Relaxed surfaces of W3Nb5 (R-3m)

Miller indices refer to the conventional cell with roughly a = 4.6 Å, c = 22.5 Å. A slab's termination, or an adsorbate's site, needn't be the most stable one. Unless it was free, the lattice is the bulk crystal's, which may come from another functional.

A (0001) slab (10 Nb and 6 W atoms), relaxed in r2SCAN with the first 6 atoms held:
16
Lattice="4.5591 0 0 -2.2795 3.9483 0 0 0 28.9508" pbc="T T F"
Nb 0 2.632 12.113
W 0 0 13.09
Nb 2.28 1.316 13.96
Nb 0 2.632 14.991
W 0 0 15.913
Nb 2.28 1.316 16.836
Nb 0 0 7.579
W 2.28 1.316 8.44
Nb 0 2.632 9.168
Nb 0 0 10.274
W 2.28 1.316 11.13
Nb 0 2.632 17.858
W 0 0 18.725
Nb 2.28 1.316 19.776
W 0 2.632 20.538
Nb 0 0 21.349

A (01-18) slab (25 Nb and 15 W atoms), relaxed in r2SCAN:
40
Lattice="4.5591 0 0 0 12.9854 0 0 0 24.1098" pbc="T T F"
Nb 0 3.338 7.43
Nb 2.28 8.213 7.414
Nb 0 0.097 7.454
Nb 2.28 5.012 7.464
Nb 0 9.922 7.481
W 2.28 1.772 7.616
W 0 6.656 7.599
W 2.28 11.508 7.561
Nb 2.28 0.128 9.738
Nb 0 5.004 9.722
W 0 8.262 9.727
Nb 2.28 9.879 9.723
Nb 0 1.788 9.751
W 2.28 3.417 9.75
Nb 2.28 6.678 9.774
W 0 11.537 9.756
Nb 2.28 1.792 12.046
W 2.28 5.029 12.043
Nb 0 9.884 12.02
W 0 0.18 12.055
Nb 0 3.462 12.089
Nb 0 6.673 12.055
W 2.28 8.317 12.067
Nb 2.28 11.554 12.064
Nb 2.28 6.668 14.336
Nb 2.28 0.233 14.372
W 0 1.809 14.354
Nb 2.28 3.467 14.386
W 0 5.084 14.383
Nb 0 8.342 14.387
W 2.28 9.929 14.359
Nb 0 11.559 14.359
W 2.28 1.838 16.549
W 0 6.69 16.511
W 2.28 11.574 16.494
Nb 0 3.424 16.628
Nb 2.28 8.334 16.646
Nb 0 0.264 16.656
Nb 2.28 5.133 16.695
Nb 0 10.008 16.68

A (11-20) slab (25 Nb and 15 W atoms), relaxed in r2SCAN:
40
Lattice="7.8965 0 0 2.6322 7.6005 0 0 0 23.8981" pbc="T T F"
Nb 5.277 0.923 7.398
Nb 2.621 1.976 7.402
Nb 5.264 3.8 7.422
Nb 7.908 5.624 7.402
Nb 5.251 6.677 7.398
W 0 0 7.526
W 7.882 2.796 7.524
W 2.647 4.804 7.524
W 3.948 0 9.633
W 3.95 2.822 9.647
W 6.579 4.779 9.647
Nb 1.326 0.923 9.663
Nb 6.574 1.945 9.672
Nb 1.316 3.8 9.672
Nb 3.955 5.656 9.672
Nb 9.203 6.677 9.663
W 0 0 11.949
Nb 5.259 0.922 11.949
Nb 2.637 1.948 11.949
W 7.898 2.824 11.949
Nb 5.264 3.8 11.949
W 2.631 4.776 11.949
Nb 7.892 5.652 11.949
Nb 5.27 6.679 11.949
Nb 1.326 0.923 14.235
Nb 6.574 1.945 14.226
Nb 1.316 3.8 14.226
Nb 3.955 5.656 14.226
Nb 9.203 6.677 14.235
W 3.948 0 14.266
W 3.95 2.822 14.251
W 6.579 4.779 14.251
W 0 0 16.372
W 7.882 2.796 16.374
W 2.647 4.804 16.374
Nb 5.277 0.923 16.5
Nb 2.621 1.976 16.497
Nb 5.264 3.8 16.476
Nb 7.908 5.624 16.497
Nb 5.251 6.677 16.5

A (10-11) slab (30 Nb and 18 W atoms), relaxed in r2SCAN:
48
Lattice="4.5591 0 0 0 15.4273 0 0 0 26.4511" pbc="T T F"
Nb 0 11.238 7.61
Nb 0 8.468 7.992
Nb 2.28 0.877 8.066
Nb 0 5.594 8.413
Nb 2.28 13.351 8.421
W 2.28 10.497 8.881
W 0 2.849 8.999
W 0 0.082 9.34
W 2.28 7.683 9.356
W 2.28 4.961 9.788
W 0 12.639 9.781
Nb 2.28 2.18 10.301
Nb 0 9.833 10.308
Nb 2.28 14.771 10.735
Nb 0 7.01 10.757
Nb 0 4.234 11.274
Nb 2.28 11.919 11.262
Nb 0 1.382 11.767
Nb 2.28 9.077 11.79
Nb 2.28 6.251 12.275
Nb 0 13.964 12.271
W 0 11.177 12.744
W 2.28 3.467 12.781
W 2.28 0.674 13.226
W 0 8.387 13.226
W 0 5.597 13.707
W 2.28 13.308 13.67
Nb 0 2.81 14.18
Nb 2.28 10.523 14.176
Nb 2.28 7.697 14.661
Nb 0 15.393 14.684
Nb 2.28 4.856 15.189
Nb 0 12.541 15.178
Nb 2.28 2.004 15.716
Nb 0 9.765 15.694
Nb 0 6.942 16.143
Nb 2.28 14.595 16.15
W 0 4.136 16.67
W 2.28 11.813 16.663
W 0 1.266 17.111
W 2.28 9.092 17.095
W 0 13.925 17.452
W 2.28 6.278 17.57
Nb 2.28 3.424 18.03
Nb 0 11.181 18.038
Nb 2.28 0.471 18.385
Nb 0 8.306 18.459
Nb 0 5.537 18.841

A (01-15) slab (20 Nb and 12 W atoms), relaxed in r2SCAN with the first 12 atoms held:
32
Lattice="4.5591 0 0 2.2795 10.0534 0 0 0 26.2941" pbc="T T F"
W 2.28 9.319 11.085
Nb 4.559 7.8 11.511
Nb 2.28 6.16 11.832
W 4.559 4.601 12.223
Nb 2.28 3.042 12.614
Nb 4.559 1.401 12.934
W 4.559 9.936 13.36
Nb 2.28 8.335 13.715
W 4.559 6.735 14.07
Nb 2.28 5.216 14.496
Nb 4.559 3.576 14.817
W 2.28 2.016 15.208
Nb 4.559 3.357 7.839
W 2.281 4.992 7.781
W 2.279 1.883 8.275
Nb 4.558 0.32 8.529
Nb 4.558 8.733 8.792
W 2.278 7.265 9.292
Nb 4.558 5.667 9.486
Nb 2.279 4.004 10.036
W 4.559 2.464 10.384
Nb 2.279 0.841 10.72
Nb 4.56 0.466 15.593
Nb 4.56 8.868 15.915
W 2.281 7.323 16.303
Nb 4.561 5.729 16.786
W 2.281 4.095 16.996
Nb 4.56 2.626 17.497
Nb 2.281 1.033 17.803
W 2.281 9.446 18.007
Nb 4.56 8.011 18.49
Nb 2.28 6.319 18.647
